Relaxed structures: amorphous As33Ge29Se38

A learned potential made each cell by melting and quenching, and DFT then relaxed it at 0 K.

A cell of the glass, with its volume free (As32Ge28Se37), relaxed in r2SCAN+rVV10:
97
Lattice="13.9053 0 0 0 13.9053 0 0 0 13.9053" pbc="T T T"
As 5.908 12.634 0.089
Se 1.835 8.935 0.822
Ge 8.467 8.802 1.037
As 6.011 3.959 1.069
Ge 11.884 10.351 1.156
Ge 0.442 10.775 1.336
As 4.488 0.271 1.373
As 5.014 10.815 1.609
As 1.428 3.88 1.848
Se 8.383 0.449 1.93
Se 12.992 4.61 1.94
Ge 6.36 1.679 2.065
Se 10.887 8.344 2.08
As 1.29 1.39 2.359
Se 10.817 12.054 2.383
Se 7.123 7.295 2.618
Se 9.526 4.007 2.686
As 12.74 1.379 2.759
Se 4.408 4.409 2.838
As 6.747 11.575 3.238
As 4.482 12.595 3.271
As 0.886 11.665 3.55
Ge 12.685 12.975 3.59
As 12.84 4.613 4.345
Ge 9.886 9.345 4.27
Ge 8.462 0.378 4.441
As 1.374 4.081 4.354
Se 3.71 7.506 4.425
Se 6.207 1.679 4.497
As 2.492 1.854 4.526
Ge 9.835 2.523 4.538
Ge 8.553 5.382 4.529
Ge 6.171 8.046 4.632
Se 0.062 9.638 4.569
Ge 6.086 4.199 4.71
As 12.283 2.289 4.99
Se 5.849 10.32 5.162
Se 10.599 7.184 5.343
Ge 11.872 10.38 5.632
Se 1.204 0.251 5.745
Ge 2.85 5.589 5.679
Se 11.886 12.764 5.811
Ge 2.734 9.006 6.329
Se 9.158 3.833 6.427
Se 6.865 6.825 6.617
Se 4.417 4.193 6.662
Se 1.381 6.881 7.092
Ge 9.056 7.633 7.08
Se 8.786 9.984 7.355
As 4.489 0.253 7.822
Ge 0.916 0.983 8.017
As 1.154 3.419 7.988
Se 12.484 9.728 8.105
As 2.035 11.626 8.153
Se 4.41 8.473 8.314
As 5.817 12.15 8.419
As 12.723 4.093 8.455
As 12.613 0.082 8.684
Se 9.913 6.494 8.98
As 6.284 1.176 9.249
Ge 10.308 10.071 9.173
Ge 3.998 10.667 9.26
Ge 2.4 7.298 9.429
As 2.596 13.712 9.391
Se 9.492 2.191 9.493
Ge 11.843 2.155 9.71
Ge 0.209 10.999 9.668
As 3.935 5.26 9.927
Se 9.819 12.24 9.963
As 2.455 3.317 10.093
Se 13.094 5.542 10.311
As 7.108 4.843 10.54
As 6.507 13.082 10.625
As 9.901 8.16 10.718
As 13.575 13.095 10.815
Se 7.554 8.711 10.906
As 5.623 2.891 11.328
Se 0.389 9.266 11.283
Ge 8.841 3.353 11.482
Ge 0.777 4.318 11.578
As 4.328 10.474 11.696
Ge 11.409 12.422 11.761
As 4.385 12.9 12.031
Ge 11.923 2.15 12.162
Ge 7.077 6.718 12.189
Ge 3.738 5.451 12.403
Se 7.387 1.808 12.625
Ge 2.061 10.235 12.684
Se 10.613 3.965 12.929
Se 10.88 10.384 12.89
Se 0.227 2.416 12.977
Se 1.498 6.088 12.979
Se 10.819 0.3 13.19
Se 4.991 7.293 13.209
As 4.186 3.262 13.459
Se 1.246 12.322 13.59
Se 8.782 6.607 13.819

A cell of the glass, with its volume free (As34Ge30Se39), relaxed in r2SCAN+rVV10:
103
Lattice="14.1258 0 0 0 14.1258 0 0 0 14.1258" pbc="T T T"
Se 1.321 6.078 0.024
As 11.282 9.759 0.029
Se 8.719 0.333 0.284
Ge 13.218 12.907 0.632
Ge 7.419 6.032 0.911
Se 12.784 4.681 1.123
Se 9.859 6.831 1.491
As 4.714 11.019 1.509
Se 8.541 10.459 1.621
Ge 5.787 0.057 1.711
Se 5.617 2.416 1.662
Ge 13.653 2.54 1.809
Se 4.479 5.61 1.816
As 1.999 2.569 2.004
Ge 2.095 5.082 2.128
Se 9.538 2.857 2.211
Ge 1.318 9.34 2.345
Ge 10.81 4.779 2.42
Se 3.801 13.08 2.432
As 3.777 9.001 2.607
As 8.021 7.303 3.059
As 6.653 10.674 3.116
As 13.299 12.578 3.127
Se 11.963 10.53 3.408
Se 1.253 11.477 3.436
Ge 7.166 13.079 3.44
Se 9.557 13.604 3.396
Se 14.108 7.849 3.781
Se 12.934 1.69 3.85
Ge 5.24 5.568 4.056
As 7.638 5.104 4.175
Ge 10.629 2.525 4.476
Ge 1.858 6.191 4.543
Se 11.082 5.06 4.708
Ge 10.649 11.972 4.757
Se 3.891 9.649 4.927
Se 3.991 3.789 5.049
Se 1.95 0.627 5.497
Se 7.404 2.026 5.588
Se 0.28 4.636 5.649
Ge 4.842 7.53 5.571
Ge 13.649 9.549 5.749
Ge 6.782 13.866 5.743
Se 9.084 10.666 5.849
As 3.064 12.776 6.152
Se 12.185 13.054 6.198
As 8.082 6.011 6.462
Se 6.947 8.131 6.495
Ge 5.568 3.085 6.687
Ge 10.421 0.493 6.862
Se 12.317 7.904 7.029
Ge 8.607 12.755 6.981
Se 3.391 6.713 7.305
As 4.987 13.718 7.4
Ge 2.012 1.744 7.624
As 1.524 4.218 7.627
As 2.305 8.834 7.701
Se 6.544 4.822 7.967
As 1.926 12.059 8.243
As 4.391 1.733 8.373
As 4.497 9.759 8.53
As 12.209 2.848 8.723
As 0.755 0.038 8.935
Se 7.799 11.412 8.895
As 8.541 2.054 9.228
Ge 11.539 8.704 9.185
As 13.882 4.669 9.278
As 11.635 11.217 9.314
As 10.268 0.167 9.377
Se 9.338 7.708 9.382
Ge 5.901 13.044 9.701
Se 1.182 8.282 9.751
As 10.194 3.82 9.878
As 3.719 11.62 9.934
Se 5.103 8.169 10.194
As 12.282 1.14 10.543
As 9.583 12.065 10.491
Se 1.648 0.279 11.117
Se 1.107 3.724 11.069
As 12.383 7.344 11.13
Ge 2.984 7.707 11.229
Ge 1.188 11.997 11.431
As 7.628 2.445 11.542
Ge 12.826 11.615 11.465
As 9.913 7.19 11.668
As 5.638 0.973 11.887
As 11.094 2.772 11.996
As 9.405 0.93 12.229
Ge 2.516 5.408 12.198
As 9.71 9.56 12.287
Se 4.774 4.644 12.433
Ge 13.021 9.322 12.456
Se 6.42 11.507 12.498
Se 3.121 9.266 13.053
As 11.309 12.153 13.47
Ge 4.619 2.516 13.579
Se 6.405 7.814 13.621
Ge 6.641 13.624 13.607
Ge 7.688 9.747 13.654
Se 2.293 2.051 13.798
Se 1.256 12.022 13.928
Ge 0.932 9.491 13.953
Se 13.033 1.071 14.105

A cell of the glass, with its volume free (As32Ge28Se37), relaxed in r2SCAN+rVV10:
97
Lattice="13.6692 0 0 0 13.6692 0 0 0 13.6692" pbc="T T T"
Ge 3.033 5.134 0.101
As 7.492 7.779 0.214
Se 5.249 4.31 0.333
As 10.031 10.469 0.301
Se 10.193 0.533 0.595
As 13.422 7.515 0.735
Se 2.186 11.438 0.763
Ge 0.348 12.959 0.843
Se 5.445 13.503 0.823
As 1.342 1.586 0.875
As 11.503 4.213 1.014
As 7.854 11.739 1.042
As 9.301 6.293 1.191
As 7.046 9.579 1.947
As 13.576 3.18 2.052
As 1.626 5.037 2.135
Ge 11.36 7.445 2.101
Se 12.491 11.604 2.084
As 4.777 10.371 2.372
Ge 5.197 3.919 2.646
Se 6.559 2 2.887
As 1.373 9.05 2.859
As 2.445 1.357 3.091
As 3.688 8.296 3.12
Ge 8.411 5.796 3.491
As 2.999 3.715 3.701
Se 11.957 1.113 3.821
Se 12.294 5.911 3.804
Se 6.071 5.813 3.861
Se 9.718 11.063 3.929
Ge 10.756 8.964 3.962
Ge 0.385 7.437 4.449
Ge 7.45 9.83 4.435
Ge 12.195 12.365 4.436
Ge 0.412 1.77 4.559
Se 9.422 3.995 4.722
Ge 0.773 10.768 4.661
Ge 7.637 2.381 4.942
Se 8.913 7.665 5.005
Se 8.728 0.254 5.115
Ge 3.428 8.453 5.581
Se 12.558 9.086 5.621
Se 0.287 3.698 5.99
Se 1.909 6.595 6.048
Ge 3.415 1.397 6.072
Se 5.069 11.96 6.108
Se 1.138 0.024 6.175
Se 2.312 10.356 6.497
Se 5.593 8.107 6.696
Ge 7.284 12.945 6.716
Se 6.054 2.7 6.758
Se 11.336 1.439 7.495
Ge 2.098 2.971 7.462
Se 8.104 10.808 7.505
Ge 5.765 10.229 7.766
As 10.091 8.106 7.885
Ge 4.299 13.618 7.88
As 11.352 5.975 7.984
Ge 13.423 0.543 8.088
As 6.556 0.924 8.406
Se 3.431 4.712 8.398
As 10.857 11.633 8.526
Se 8.665 3.158 8.823
Se 8.168 6.913 8.823
As 13.415 8.83 9.051
Se 13.174 12.078 9.065
Se 0.964 2.082 9.391
As 2.908 12.333 9.441
Se 3.512 8.198 9.457
Ge 10.314 1.62 9.657
As 9.634 5.22 9.736
As 13.089 6.449 9.673
As 11.08 9.441 9.744
Ge 4.402 10.404 9.929
Ge 4.105 3.813 10.548
Ge 9.846 12.933 10.463
Se 5.835 5.447 10.805
Se 7.493 12.802 10.873
Se 4.957 1.614 11.042
Se 11.796 2.748 11.163
As 2.047 7.406 11.192
As 0.802 9.512 11.221
As 3.001 0.214 11.377
As 11.546 6.857 11.581
Se 2.116 4.059 11.862
Ge 7.978 5.214 11.982
As 8.805 9.119 12.241
As 4.893 10.219 12.333
Se 13.146 12.808 12.286
Ge 7.208 10.987 12.449
As 12.486 8.949 12.589
Ge 10.829 12.502 12.704
Se 8.083 2.938 12.755
Ge 10.423 2.613 13.118
As 12.934 5.437 13.082
Ge 4.01 12.391 13.117
Se 3.102 7.513 13.363

A cell of the glass, with its volume free (As34Ge30Se39), relaxed in r2SCAN+rVV10:
103
Lattice="14.0774 0 0 0 14.0774 0 0 0 14.0774" pbc="T T T"
Se 1.036 2.089 0.017
As 11.045 0.317 0.181
Ge 13.589 10.102 0.267
Ge 5.56 2.386 0.608
As 2.696 8.589 0.595
As 3.212 11.019 0.635
Se 8.598 5.231 0.722
As 11.169 10.156 0.665
As 0.401 12.368 0.674
Se 7.867 2.032 0.963
Ge 0.142 6.478 1.106
Ge 3.348 5.168 1.209
As 11.793 6.12 1.204
As 5.64 10.963 1.153
Ge 6.17 8.532 1.319
Ge 12.495 13.231 1.9
As 0.648 8.7 1.965
As 4.109 7.519 2.315
Se 8.223 8.39 2.373
Se 4.477 3.309 2.56
Se 1.291 5.066 2.615
As 1.822 11.596 2.614
Se 6.298 0.038 2.741
As 2.884 13.805 2.713
Se 13.282 1.178 2.962
Se 9.895 1.265 3.398
As 5.496 10.869 3.585
As 11.144 11.954 3.61
As 8.001 11.346 3.802
Ge 1.113 0.516 4.233
As 8.053 4.506 4.157
As 6.497 6.425 4.335
Se 12.308 9.911 4.289
As 4.728 13.16 4.293
Ge 7.696 1.047 4.537
Ge 4.428 8.71 4.679
As 5.961 3.257 4.892
As 1.719 2.726 5.135
Ge 11.1 1.302 5.442
Se 2.606 10.033 5.408
Ge 12.16 13.177 5.51
Se 7.982 12.965 5.608
As 12.077 3.546 5.689
Ge 8.448 9.81 5.681
Se 0.432 12.904 5.796
As 4.964 5.349 5.972
Se 0.79 6.458 6.014
As 6.941 7.904 6.221
Ge 10.944 9.903 6.283
Se 3.417 1.564 6.434
Ge 8.592 4.629 6.551
Ge 0.747 8.864 6.798
As 14.07 2.707 6.922
As 8.998 6.934 7.187
Se 9.692 1.319 7.4
Se 11.189 12.017 7.396
Se 6.426 3.984 7.459
As 10.514 3.564 7.709
Ge 0.718 4.896 7.762
Ge 7.623 10.873 7.874
Se 11.868 8.443 7.963
Se 5.156 10.175 8.091
As 3.533 12.015 8.371
Ge 2.932 2.21 8.67
Se 7.429 13.08 8.703
Se 2.03 8.2 8.841
Se 2.817 4.557 8.94
Se 13.388 13.853 8.926
Se 13.199 5.22 9.501
Ge 8.115 7.259 9.454
Se 4.948 1.502 9.698
As 8.785 9.637 9.742
Ge 2.242 10.33 9.745
Ge 0.938 1.246 9.847
Se 5.746 7 9.756
Ge 11.559 10.056 9.81
Ge 5.475 9.264 10.39
Ge 4.343 13.36 10.391
As 11.421 14.026 10.366
Ge 13.59 3.175 10.733
Se 0.198 11.094 10.801
Se 11.366 2.267 10.947
Ge 6.792 12.612 10.952
Se 9.205 5.898 11.08
Se 12.111 8.025 11.516
Se 2.104 13.918 11.521
As 7.346 10.265 11.616
Se 3.635 9.909 11.669
Se 8.286 0.038 12.083
As 0.176 9.064 12.146
Ge 2.988 2.065 12.5
As 12.271 13.064 12.532
As 10.456 11.366 12.695
Se 5.731 3.954 12.881
Ge 14.008 3.875 13.047
Se 1.017 5.992 12.989
As 8.122 3.547 13.157
Ge 8.673 6.981 13.208
Se 6.351 7.616 13.176
Ge 10.924 7.962 13.723
Se 4.431 0.529 13.802
Se 11.779 4.167 13.925
As 9.023 12.908 14.072

A cell of the glass, with its volume free (As32Ge28Se37), relaxed in r2SCAN+rVV10:
97
Lattice="13.7238 0 0 0 13.7238 0 0 0 13.7238" pbc="T T T"
Ge 7.613 2.123 0.046
As 4.851 13.539 0.112
Se 0.059 2.771 0.267
As 11.908 12.81 0.379
Se 4.122 8.761 0.455
Se 0.344 8.173 0.637
As 1.826 11.618 0.725
As 7.556 7.194 0.845
As 9.856 1.976 1.102
Ge 7.841 9.585 1.226
Se 10.209 9.961 1.252
As 10.821 5.576 1.378
Ge 5.269 6.919 1.53
As 9.698 13.204 1.458
Se 4.968 4.548 1.559
Se 6.358 0.867 1.684
Se 3.481 12.848 1.991
Ge 13.685 12.454 2.071
Ge 1.78 9.487 2.287
Ge 8.8 6.006 2.635
Se 6.894 10.759 3.13
As 0.654 0.732 3.342
As 11.683 3.084 3.349
As 7.629 3.893 3.323
Se 13.117 10.425 3.292
Se 1.043 6.76 3.725
Ge 12.204 7.213 3.783
Se 4.887 7.132 3.852
As 12.118 0.803 4.26
Ge 5.467 9.342 4.34
Ge 9.541 2.975 4.588
Se 9.124 7.387 4.631
Se 8.54 0.766 4.769
Se 2.014 3.44 4.804
Se 3.528 10.623 4.834
Se 10.029 11.052 5.044
As 12.047 4.883 5.092
As 1.898 13.239 5.105
Se 5.261 1.298 5.2
As 6.484 4.686 5.343
Ge 12.441 10.806 5.773
Ge 3.032 1.52 5.934
Ge 1.074 7.658 5.898
Se 12.471 8.214 6.241
Ge 0.384 4.296 6.34
Ge 8.5 5.731 6.283
Ge 9.473 12.92 6.31
As 3.634 5.534 6.543
Se 6.415 8.996 6.583
Ge 12.594 0.961 6.651
As 10.278 4.073 6.665
As 2.561 9.465 6.718
As 6.376 2.692 6.832
Se 0.583 13.096 7.106
As 5.783 11.372 7.368
Ge 4.356 7.837 7.482
As 1.477 6.038 7.715
Se 10.845 0.075 8.003
Se 13.138 2.845 7.964
Se 7.839 12.445 8.115
As 2.7 2.205 8.25
As 4.568 3.851 8.176
Se 7.905 6.807 8.309
Se 10.364 9.704 8.447
As 3.132 12.074 8.858
As 10.741 7.66 9.672
As 3.855 0.556 9.76
Ge 8.485 10.411 9.806
As 5.265 11.025 9.752
Ge 4.715 8.551 9.864
Ge 7.058 5.155 9.966
Se 13.437 11.255 10.074
Se 1.174 4.176 10.291
As 12.996 7.859 10.632
Se 2.433 8.418 10.69
Ge 3.361 5.155 11.019
Se 12.03 1.646 11.074
Ge 1.944 11.328 11.056
Se 6.029 7.141 11.252
Se 10.064 11.877 11.345
Se 8.949 4.503 11.544
Ge 0.508 2.389 11.645
As 9.31 8.137 11.625
As 2.192 0.563 11.66
Se 7.519 0.7 11.828
Se 4.865 3.044 11.758
Se 12.506 5.914 11.931
As 13.172 9.873 12.096
Ge 10.746 9.843 12.592
Ge 10.263 6.15 12.787
Ge 8.511 12.618 13.046
Ge 2.269 7.682 13.095
Se 6.884 10.833 13.145
As 6.401 4.291 13.281
Se 2.401 5.408 13.28
Ge 11.862 1.46 13.448
As 3.457 1.827 13.39

A cell of the glass, with its volume free (As34Ge30Se39), relaxed in r2SCAN+rVV10:
103
Lattice="14.1769 0 0 0 14.1769 0 0 0 14.1769" pbc="T T T"
As 10.174 7.001 0.397
Se 8.164 12.85 0.476
Se 11.697 1.171 0.744
As 9.53 10.889 0.754
Se 3.856 12.914 0.843
Ge 9.55 2.853 0.937
Ge 1.716 7.129 1.104
Ge 11.509 12.817 1.204
Se 3.66 3.77 1.519
As 3.983 6.178 1.62
Se 6.52 8.525 1.632
Se 7.337 4.794 1.773
Se 14.077 5.672 1.763
Ge 13.575 10.039 1.868
Se 13.89 12.369 1.905
Ge 8.311 6.981 2.131
Se 1.635 9.245 2.245
Se 7.731 1.535 2.705
Ge 8.235 13.343 2.81
Se 0.526 1.943 2.883
Ge 12.313 1.909 2.913
Se 10.777 3.86 2.944
As 11.476 7.32 3.445
Ge 0.675 4.212 3.534
As 4.363 2.973 3.682
Se 12.077 9.615 3.679
As 10.34 12.643 3.759
Se 6.292 12.532 3.943
Ge 6.347 4.475 3.959
As 3.483 6.704 4.031
Ge 9.248 2.354 4.368
As 9.188 7.394 4.43
As 8.086 9.644 4.454
Ge 11.015 0.589 4.569
Se 2.702 13.254 4.673
As 2.783 4.469 4.823
Se 5.705 6.583 4.872
Se 13.288 4.109 5.343
Ge 12.628 6.4 5.492
Se 8.053 4.044 5.561
Se 0.544 7.49 5.616
Se 3.639 9.592 5.885
Ge 7.332 12.556 6.105
Ge 2.254 11.508 6.232
As 13.971 11.454 6.237
Se 7.939 0.693 6.443
As 9.063 10.811 6.432
As 2.02 0.411 6.565
Se 11.972 0.286 6.724
Se 4.066 1.629 6.945
As 7.495 8.993 6.898
Ge 13.719 9.185 6.978
Ge 3.083 3.811 7.391
As 11.334 8.882 7.406
Ge 5.357 10.136 7.49
As 11.497 6.513 7.679
Se 5.613 12.479 7.746
Ge 9.915 0.816 7.819
As 0.762 3.089 8.237
As 10.075 3.222 8.179
As 2.405 12.77 8.318
As 14.083 12.374 8.589
As 7.759 3.22 8.988
As 0.79 8.679 9.037
As 13.398 6.776 9.292
Se 4.211 9.384 9.455
As 2.971 6.182 9.62
As 4.679 4.34 9.737
Ge 0.833 4.936 9.846
Se 7.97 8.804 9.846
Se 9.412 13.789 9.768
As 1.801 1.517 9.852
Ge 11.244 9.647 9.964
As 11.563 3.466 10.182
As 13.744 10.451 10.2
As 8.128 5.245 10.365
As 7.6 1.078 10.468
Se 12.161 1.262 10.921
Se 11.884 7.428 10.98
Ge 5.974 8.838 10.952
Ge 3.396 2.833 11.177
Ge 0.186 1.951 11.607
Se 2.999 12.061 11.618
Ge 9.653 3.881 11.714
As 6.146 4.846 11.771
Ge 3.113 6.377 12.04
As 0.103 4.37 12.136
Se 4.767 1.322 12.404
Se 8.49 1.934 12.532
Se 6.202 10.727 12.548
As 5.417 7.028 12.613
Se 12.174 12.622 12.589
Se 8.896 7.795 12.696
Ge 10.881 10.524 12.73
Ge 0.061 11.242 12.798
As 2.388 4.211 12.974
Se 1.428 7.784 12.976
Ge 3.085 13.926 13.052
Se 0.933 0.726 13.535
Se 10.845 4.767 13.664
Ge 3.71 10.786 13.695
Se 12.77 9.186 13.955
Ge 7.721 9.517 14.001
